Relaxed crystal structures

InI (Immm), relaxed in r2SCAN+rVV10:
{"group": "Immm", "cell": {"a": 4.442, "b": 9.001, "c": 8.086}, "sites": [["In", "4i", 0, 0, 0.2976], ["I", "4g", 0, 0.2467, 0]]}

Cs2C2 (Immm), relaxed in r2SCAN+rVV10:
{"group": "Immm", "cell": {"a": 5.208, "b": 6.507, "c": 8.089}, "sites": [["Cs", "4i", 0, 0, 0.2474], ["C", "4g", 0, 0.4032, 0]]}

Rb2Te2 (Immm), relaxed in r2SCAN+rVV10:
{"group": "Immm", "cell": {"a": 5.559, "b": 6.792, "c": 10.229}, "sites": [["Rb", "4i", 0, 0, 0.3034], ["Te", "4g", 0, 0.2939, 0]]}

K2Te2 (Immm), relaxed in r2SCAN+rVV10:
{"group": "Immm", "cell": {"a": 5.289, "b": 6.63, "c": 9.83}, "sites": [["K", "4i", 0, 0, 0.3032], ["Te", "4g", 0, 0.2884, 0]]}

Cs2Se2 (Immm), relaxed in PBEsol:
{"group": "Immm", "cell": {"a": 5.315, "b": 7.475, "c": 9.321}, "sites": [["Cs", "4i", 0, 0, 0.2763], ["Se", "4g", 0, 0.3403, 0]]}
